Computed properties of NaLi3PtO4 (Cm)

NaLi3PtO4 was built from Li4IrO4 (I4/m; itself a constructed crystal) by replacing Ir by Pt, then replacing 25% of the Li by Na in an ordered pattern.

Method
Our DFT code relaxed the cell in r2SCAN, with our DFT code's soft PAW datasets, plane waves to 500 eV, Gaussian smearing of 0.1 eV. A copy was also relaxed with the machine-learned potential MACE-MPA-0 and the hybrid HSE06 (our DFT code).

Computing times, on virtual CPUs of a shared AMD EPYC server
Method | k-points | One run
r2SCAN (our DFT code) | 9×9×9 | 2.6 min on 1 CPU
r2SCAN (VASP) | 9×9×9 | not given
OFR2 (VASP) | 9×9×9 | not given
r2SCAN+rVV10 (our DFT code) | 9×9×9 | 89 s on 1 CPU
HSE06 (our DFT code) | 9×9×9 | 2.3 min on 8 CPUs
MACE-MPA-0 | n/a | under 1 s on 1 CPU
One run is the wall time to compute the 9-atom cell from scratch, at fixed geometry with those k-points, plus any analysis of its bands, orbitals and charges, which differs between methods.

The density of states is a broadened average over interpolated bands, and can be 20% or more from the value at the Fermi level itself. A review of the runs doubts the band gap and density of states, as a missing or small moment may come from starting with too little spin, or none.

Structure
The crystal is monoclinic, Cm (No. 8), with a = 10.060 Å, b = 3.765 Å, c = 6.970 Å, β = 129.5°. Its sites are Na 2a (0.1489, 0, 0.544); Li 2a (0.8374, 0, 0.476), 2a (0.6637, 0, 0.850), 2a (0.3331, 0, 0.140); O 2a (0.0909, 0, 0.813), 2a (0.9009, 0, 0.164), 2a (0.2368, 0, 0.309), 2a (0.7813, 0, 0.698); Pt 2a (0.0070, 0, 0.005).

Properties
Formation energy (eV/atom): r2SCAN gives −1.448, MACE-MPA-0 gives −1.472, HSE06 gives −1.288
Volume per atom (Å³): r2SCAN gives 11.32, MACE-MPA-0 gives 12.04, HSE06 gives 11.41
Bulk modulus (GPa): MACE-MPA-0 gives 52
Density of states within 0.4 eV of E_F (states/eV per atom): r2SCAN gives 0.69

It has no band gap in r2SCAN, and the states at the Fermi level are mainly O p and Pt d.

Stability
At 0 K, MACE-MPA-0 finds no imaginary vibration in a supercell of 72 atoms. Its r2SCAN energy of mixing from Li4PtO4 and Na4PtO4 in the I4/m structure is +32 meV/atom.